Relaxed structures: Hf3Sn on amorphous ZrO2

The learned potential PET-MAD made the oxide and the electrode by melting and quenching. DFT then relaxed the atoms toward forces of 0.1 eV/Å.

A periodic stack of oxide and electrode (Hf38O84Sn13Zr42), relaxed in r2SCAN:
177
Lattice="10.5 0 0 0 10.5 0 0 0 25.4576" pbc="T T T"
Zr 6.362 8.497 0.064
Zr 3.814 0.172 0.34
Zr 7.853 1.903 0.467
Zr 3.498 3.631 0.752
O 0.015 5.271 0.884
O 7.141 10.333 0.895
O 1.703 2.807 1.071
O 7.319 3.887 1.092
O 5.727 6.805 1.16
O 4.761 9.138 1.242
Zr 9.652 6.911 1.258
O 2.07 0.171 1.413
O 9.664 2.677 1.36
O 4.589 1.724 1.596
O 2.274 7.946 1.552
O 3.709 5.183 1.988
O 10.243 10.492 2.056
O 7.995 8.155 2.242
Zr 4.019 7.399 2.335
O 7.648 1.681 2.595
Zr 0.766 1.991 2.646
Zr 8.227 10.088 2.634
O 8.594 5.723 2.886
O 10.423 7.799 2.985
Zr 1.465 9.146 2.968
Zr 8.224 3.718 3.087
Zr 5.579 1.426 3.418
O 2.476 3.043 3.463
O 3.451 9.036 3.615
O 10.121 3.181 3.849
O 6.076 3.381 3.77
O 6.531 10.168 3.807
O 2.285 6.618 3.903
Zr 3.339 4.921 4.062
O 4.901 6.466 4.134
Zr 8.78 7.333 4.137
O 1.271 0.715 4.235
O 4.069 1.028 4.732
O 8.975 9.595 4.652
O 1.287 8.882 5.147
O 8.147 3.91 5.197
Zr 2.497 2.218 5.369
O 1.7 4.488 5.443
O 9.863 6.176 5.484
Zr 3.369 9.7 5.529
O 4.157 3.687 5.617
O 7.422 7.638 5.616
O 6.592 1.473 5.697
Zr 1.53 6.796 5.807
Zr 6.256 3.438 5.895
Zr 10.201 3.976 5.866
Zr 7.225 10.035 5.862
Zr 5.203 7.107 6.038
O 5.285 9.207 5.953
Zr 0.189 10.427 6.161
O 0.403 2.097 6.357
O 3.221 7.929 6.63
O 6.502 5.464 6.692
O 2.253 0.449 6.793
O 8.813 0.238 7.066
Hf 8.37 6.487 7.211
Hf 2.975 4.56 7.3
O 9.198 4.596 7.619
Hf 1.536 2.268 8.261
Sn 0.092 7.976 8.305
Hf 5.759 5.477 8.64
Hf 3.162 7.231 8.644
Sn 6.611 8.473 8.709
Sn 4.907 2.815 8.876
Hf 0.476 5.102 9.033
Hf 9.034 10.318 9.051
Hf 8.249 3.772 9.246
Hf 1.653 10.148 9.578
Hf 5.181 0.154 9.916
Hf 8.325 6.708 10.464
Hf 3.074 4.924 10.597
Hf 0.154 2.273 10.826
Sn 7.749 1.494 11.104
Hf 3.077 1.768 11.096
Sn 5.325 6.837 11.071
Hf 0.971 7.467 11.105
Hf 5.801 3.925 11.691
Hf 3.455 9.017 11.693
Hf 7.098 9.132 11.905
Hf 8.944 4.397 12.141
Hf 0.069 10.138 12.259
Hf 5.461 1.003 13.02
Sn 1.192 5.316 13.121
Hf 3.352 3.298 13.527
Hf 4.017 6.123 13.535
Hf 9.469 7.595 13.488
Hf 6.976 6.464 13.629
Sn 2.649 0.418 13.949
Hf 0.49 2.584 13.92
Hf 1.869 8.106 14.011
Hf 8.23 1.661 14.11
Hf 5.88 3.887 14.67
Hf 4.605 8.919 14.787
Hf 7.348 9.303 14.81
Sn 8.944 4.802 15.093
Hf 10.361 10.352 15.396
Hf 5.152 1.128 15.979
Hf 2.614 5.481 16.187
Sn 2.372 2.254 16.328
Sn 5.441 6.54 16.466
Sn 0.706 7.76 16.58
Hf 10.008 2.799 16.777
Sn 8.005 0.563 16.964
Hf 2.827 9.852 16.988
Hf 8.376 7.304 17.103
Sn 7.059 3.299 17.211
Hf 5.794 9.286 17.936
O 2.365 5.27 18.28
O 0.293 3.487 18.486
O 9.168 6.252 18.789
O 7.642 8.38 18.778
O 3.687 9.158 18.784
Zr 3.37 7.006 18.995
Zr 0.505 5.394 19.302
O 4.934 2.445 19.721
O 8.514 1.833 19.79
O 1.458 7.505 19.806
Zr 8.316 10.245 19.806
O 10.43 0.086 19.92
O 6.046 10.215 19.899
Zr 4.089 0.458 20.075
Zr 0.074 2.184 20.096
Zr 6.842 3.125 20.221
O 4.352 5.787 20.245
O 2.332 1.982 20.354
Zr 8.031 6.936 20.361
Zr 3.509 3.795 20.517
O 9.816 4.181 20.701
O 7.209 5.093 20.757
O 1.782 5.002 20.893
O 9.207 8.538 20.899
Zr 0.677 8.963 21
O 6.461 7.685 21.449
O 4.274 8.973 21.485
O 5.192 3.916 21.745
O 2.179 10.179 21.719
O 7.76 0.123 21.761
O 7.647 2.688 22.028
O 4.799 1.033 22.073
O 0.105 1.953 22.089
Zr 5.597 6.013 22.265
O 8.862 6.485 22.283
Zr 6.043 9.663 22.313
O 2.86 3.409 22.489
Zr 8.806 4.404 22.507
O 1.229 7.621 22.656
Zr 2.179 1.486 22.848
Zr 1.934 5.366 22.93
O 3.615 6.539 22.871
Zr 3.112 8.576 23.02
O 10.177 9.836 23.049
Zr 8.956 1.146 23.094
Zr 5.386 2.644 23.368
O 6.943 4.796 23.428
O 0.069 4.889 23.487
Zr 9.246 8.047 23.554
O 7.518 9.009 23.763
O 5.796 6.944 24.081
O 4.902 9.476 24.12
O 6.79 1.528 24.202
O 8.999 3.034 24.23
O 0.947 1.645 24.4
O 3.748 1.788 24.443
O 2.344 9.949 24.37
O 2.275 4.531 24.793
O 5.024 4.043 24.916
O 9.175 0.587 25.047
Zr 0.294 3.649 25.24
O 8.186 6.84 25.239
O 10.323 8.35 25.33
Zr 6.556 5.404 25.38
Zr 0.515 10.31 25.381

A periodic stack of oxide and electrode (Hf38O84Sn13Zr42), relaxed in r2SCAN:
177
Lattice="10.5 0 0 0 10.5 0 0 0 25.4538" pbc="T T T"
O 9.356 4.736 0.001
O 5.062 0.094 0.121
Zr 2.448 6.067 0.099
Zr 8.402 9.823 0.071
Zr 6.597 6.696 0.235
Zr 8.23 2.988 0.256
O 0.839 1.365 0.421
Zr 2.439 2.703 0.656
O 6.328 2.206 0.789
O 4.624 6.83 0.877
O 2.429 8.197 0.905
O 6.891 4.752 1.024
O 8.642 1.151 1.085
O 8.423 7.114 1.247
O 6.938 9.456 1.477
O 3.056 4.607 1.7
Zr 5.236 3.805 1.794
O 0.898 6.001 1.838
O 3.864 1.785 1.861
O 9.7 9.503 1.852
Zr 5.843 0.61 2.121
Zr 9.38 5.502 2.055
Zr 10.334 1.153 2.244
O 9.172 3.361 2.251
Zr 0.971 8.325 2.405
O 1.393 2.562 2.583
Zr 4.408 7.872 2.727
O 4.265 9.847 2.677
O 6.392 7.284 2.831
O 1.406 10.302 2.876
Zr 8.03 8.514 3.017
O 5.983 2.456 3.167
O 9.898 7.428 3.433
Zr 1.876 4.502 3.461
O 5.306 4.866 3.591
O 2.523 7.754 3.578
Zr 2.957 1.038 3.658
O 8.061 5.251 3.74
O 7.07 10.276 3.794
O 3.26 3.055 4.109
O 9.69 1.517 4.173
O 10.45 4.824 4.255
Zr 8.838 3.389 4.47
Zr 6.465 6.178 4.763
O 4.835 7.522 4.762
O 4.649 0.962 4.912
Zr 5.065 3.208 4.973
O 2.649 5.409 4.962
O 7.913 7.795 4.966
O 1.911 0.998 5.433
O 7.132 2.511 5.434
Zr 9.637 6.664 5.438
Zr 2.997 7.235 5.616
Zr 6.906 0.521 5.651
O 0.893 7.631 5.847
Zr 0.031 1.077 6.181
O 5.345 4.998 6.159
O 9.773 3.006 6.317
O 8.03 5.627 6.328
O 8.736 10.456 6.353
O 2.94 9.181 6.484
Zr 3.546 0.604 6.931
O 4.153 2.702 6.856
O 5.63 0.034 7.136
Hf 1.353 8.484 7.726
Hf 4.466 4.396 7.872
Hf 7.452 6.123 8.246
Hf 9.053 9.446 8.212
Hf 9.783 3.655 8.254
Sn 1.844 5.395 8.265
Sn 1.071 0.928 8.891
Sn 6.889 3.288 8.915
Sn 4.797 7.438 9.09
Hf 6.183 10.125 9.061
Hf 10.105 6.649 9.499
Hf 8.805 1.471 10.208
Hf 3.305 9.894 10.274
Hf 5.061 1.892 10.76
Hf 7.817 7.859 10.752
Hf 10.448 9.422 10.94
Sn 0.568 3.985 11.046
Hf 5.34 5.191 11.006
Hf 2.501 6.725 11.004
Hf 8.237 4.759 11.078
Hf 1.895 1.434 11.719
Hf 7.106 0.061 12.105
Hf 5.071 8.174 12.123
Hf 10.323 6.612 12.39
Sn 3.837 3.462 12.972
Hf 2.099 9.06 13
Hf 9.794 1.488 13.11
Hf 6.701 2.964 13.161
Hf 4.524 0.508 13.423
Hf 8.608 8.628 13.614
Hf 6.767 6.078 13.651
Sn 9.111 4.378 13.952
Hf 3.638 6.38 14.074
Hf 1.394 4.151 14.327
Hf 2.151 1.391 14.817
Hf 0.575 7.115 15.1
Hf 5.86 8.685 15.085
Sn 7.309 0.963 15.202
Sn 0.076 9.991 15.233
Hf 4.602 3.608 15.891
Hf 2.954 8.829 15.863
Hf 9.954 2.242 15.972
Sn 8.216 6.936 16.137
Hf 7.57 4.047 16.536
Sn 4.445 0.633 16.658
Hf 5.473 6.35 16.805
Sn 10.377 4.958 17.042
Hf 2.548 5.879 17.007
Sn 2.018 2.852 17.329
Hf 8.216 9.504 17.417
Hf 0.636 9.008 17.844
Zr 6.512 1.688 18.436
O 7.76 3.379 18.499
O 8.233 0.595 18.711
O 5.326 6.681 18.839
Zr 5.414 8.861 18.956
O 2.655 5.726 19.122
O 0.705 0.038 19.299
O 7.522 8.601 19.347
O 5.17 2.956 19.415
Zr 4.434 4.827 19.407
O 1.101 7.87 19.403
O 5.597 0.351 19.804
O 9.326 5.937 19.942
O 0.269 3.824 19.997
Zr 0.869 5.86 20.041
Zr 8.682 3.919 20.262
Zr 9.284 10.287 20.29
Zr 1.208 2.064 20.546
O 3.954 8.578 20.461
Zr 2.066 9.391 20.547
O 2.919 0.769 20.633
O 2.981 3.387 20.751
O 7.088 5.34 20.807
O 9.516 1.841 20.918
Zr 8.039 7.228 20.883
Zr 4.615 1.775 20.998
O 9.678 8.453 21.183
O 6.944 2.705 21.279
O 4.477 5.45 21.514
O 6.22 7.894 21.796
O 7.843 10.384 21.819
O 0.65 10.482 21.839
O 1.176 5.273 22.041
O 2.023 7.895 21.989
Zr 4.093 7.347 22.175
O 8.811 4.085 22.39
Zr 6.349 4.486 22.493
Zr 8.186 1.795 22.637
O 1.476 2.481 22.581
O 5.17 0.655 22.701
O 4.661 3.155 22.732
Zr 2.812 4.2 22.716
O 9.24 6.722 22.862
Zr 0.241 8.257 23.065
Zr 6.375 9.53 23.052
Zr 10.169 5.104 23.6
O 3.345 6.031 23.744
O 4.453 8.662 23.697
Zr 0.876 0.934 23.81
O 6.988 3.058 23.949
O 6.364 5.839 23.924
O 1.778 9.57 23.994
O 9.577 2.159 24.106
O 9.844 9.747 24.13
O 7.319 0.553 24.236
Zr 5.224 1.867 24.456
O 0.781 6.791 24.476
O 7.219 8.403 24.542
O 2.985 1.257 24.6
O 1.683 4.218 24.696
Zr 3.372 9.621 25.109
O 4.281 3.477 25.318

A periodic stack of oxide and electrode (Hf38O84Sn13Zr42), relaxed in r2SCAN:
177
Lattice="10.5 0 0 0 10.5 0 0 0 25.8989" pbc="T T T"
O 4.577 2.398 0.105
O 4.948 8.941 0.165
Zr 9.802 3.858 0.422
O 2.609 0.249 0.528
Zr 8.915 8.964 0.456
Zr 6.83 5.667 0.648
Zr 3.569 7.399 0.58
O 8.564 2.037 0.703
O 1.091 2.594 0.701
O 1.786 8.129 1.101
Zr 6.482 2.225 1.159
O 7.338 7.701 1.185
O 0.009 10.287 1.21
O 0.767 4.962 1.314
O 5.189 6.398 1.561
O 9.816 7.684 1.694
O 5.387 0.628 1.816
O 8.48 5.17 1.762
O 3.153 3.621 1.904
O 7.94 10.026 1.916
Zr 5.863 9.197 1.981
O 6.106 4.122 2.054
Zr 1.993 9.91 2.341
Zr 0.948 6.609 2.433
O 9.802 3.164 2.649
O 3.036 6.525 2.567
O 3.873 8.914 2.635
Zr 9.214 1.065 2.659
Zr 1.352 3.231 2.826
Zr 4.346 4.902 2.883
O 7.458 2.166 3.042
O 0.805 1.084 3.088
Zr 8.352 7.44 3.184
Zr 8.117 4.079 3.547
O 6.443 8.282 3.677
O 1.626 4.992 3.765
O 1.376 8.516 3.772
O 10.088 6.5 4.035
O 2.781 0.414 4.266
O 4.363 2.997 4.34
O 7.504 5.957 4.256
Zr 3.366 7.649 4.464
O 8.859 8.778 4.57
O 4.428 5.846 4.67
O 9.304 1.197 4.775
O 1.163 2.922 4.919
O 6.537 0.498 5.117
Zr 4.473 1.115 5.08
Zr 0.949 0.998 5.237
O 6.87 3.783 5.319
O 9.273 4.117 5.324
O 4.549 8.977 5.401
Zr 0.032 7.969 5.558
Zr 6.579 9.057 5.558
Zr 0.834 4.868 5.661
O 1.841 6.934 5.672
Zr 7.874 2.08 6.021
Zr 4.814 4.184 6.058
Zr 7.899 5.581 6.324
O 0.414 9.794 6.305
O 2.766 4.398 6.414
O 5.537 2.147 6.713
O 7.683 7.758 6.738
O 9.959 6.251 6.75
O 5.914 5.714 6.929
O 6.055 9.669 7.665
Sn 2.651 1.145 7.871
Hf 10.49 10.303 8.265
Hf 5.54 0.983 8.351
Hf 2.701 4.338 8.378
Hf 7.503 8.559 8.598
Sn 7.972 3.853 8.718
Hf 5.321 5.659 8.85
Hf 10.26 5.968 8.818
Hf 0.27 2.703 8.981
Sn 2.598 7.139 9.294
Hf 8.261 1.101 9.911
Hf 2.411 9.895 10.283
Hf 10.126 8.6 10.497
Hf 7.491 6.366 10.702
Hf 3.045 2.333 10.76
Hf 6.029 3.355 10.844
Hf 4.95 8.09 10.892
Sn 1.3 4.728 11.013
Sn 5.45 0.49 11.361
Hf 9.126 3.734 11.383
Hf 0.033 0.957 11.712
Hf 4.037 5.194 12.027
Hf 2.265 7.516 12.313
Hf 7.787 9.099 12.302
Hf 9.687 6.465 12.512
Hf 7.537 1.863 12.967
Sn 2.712 0.357 13.188
Hf 4.72 2.753 13.509
Hf 6.919 4.914 13.475
Hf 0.104 9.077 13.548
Hf 1.87 3.477 13.645
Sn 5.228 7.49 13.737
Sn 9.545 3.615 14.393
Hf 5.656 10.272 14.642
Hf 8.624 0.201 14.913
Hf 0.851 6.33 14.967
Hf 8.042 7.755 14.964
Hf 3.664 5.375 15.254
Hf 2.778 8.582 15.26
Hf 0.94 0.942 15.534
Hf 6.691 2.659 15.808
Sn 3.778 2.406 16.347
Sn 6.258 5.598 16.441
Hf 1.28 3.808 16.811
Hf 9.066 5.457 16.781
Hf 10.357 8.727 16.802
Sn 9.247 2.219 17.11
Hf 4.961 8.212 17.244
Sn 7.32 9.758 17.188
Hf 2.07 6.771 17.608
Sn 2.585 10.314 17.612
O 0.612 8.001 18.681
O 8.873 5.454 18.758
O 1.31 3.886 18.94
Zr 6.869 5.053 19.257
O 5.026 8.624 19.28
O 2.778 6.635 19.527
Zr 3.263 3.81 19.685
O 4.889 5.013 19.841
Zr 9.931 4.075 19.877
Zr 4.306 0.108 19.982
Zr 0.322 0.319 19.983
O 9.697 2.005 19.97
O 4.05 2.074 19.981
O 6.724 6.861 20.03
O 8.784 10.251 20.024
Zr 7.165 8.948 20.212
O 7.748 3.562 20.251
O 6.314 0.354 20.531
Zr 4.585 6.986 20.646
Zr 1.104 7.407 20.662
O 10.493 5.834 20.851
Zr 7.92 1.578 20.969
O 3.102 9.575 21.052
O 1.38 1.422 21.265
O 0.452 9.259 21.293
O 2.665 4.118 21.565
O 8.283 8.311 21.824
O 5.675 8.416 21.829
O 10.138 3.673 22.006
O 2.808 7.161 21.954
O 5.156 5.932 22.421
O 8.759 0.611 22.572
Zr 1.423 2.887 22.61
O 7.856 5.569 22.689
O 7.124 2.601 22.793
O 0.224 7.362 22.975
Zr 2.737 9.122 23.018
Zr 9.963 5.498 23.113
Zr 6.901 7.337 23.072
Zr 9.685 9.2 23.083
Zr 6.239 4.322 23.536
Zr 3.222 5.754 23.512
O 4.077 10.375 23.644
O 1.424 4.756 23.787
O 4.277 4.009 23.928
O 1.105 9.951 23.865
Zr 8.175 1.622 24.332
O 2.234 2.046 24.32
O 3.261 7.666 24.378
O 8.324 8.203 24.418
O 10.061 2.485 24.535
O 6.229 6.193 24.715
O 9.37 10.43 24.892
O 9.362 5.264 25.003
O 6.562 0.847 25.298
Zr 0.771 0.857 25.402
O 7.009 3.717 25.366
Zr 4.483 0.4 25.476
Zr 2.937 3.486 25.707
O 3.236 5.512 25.671
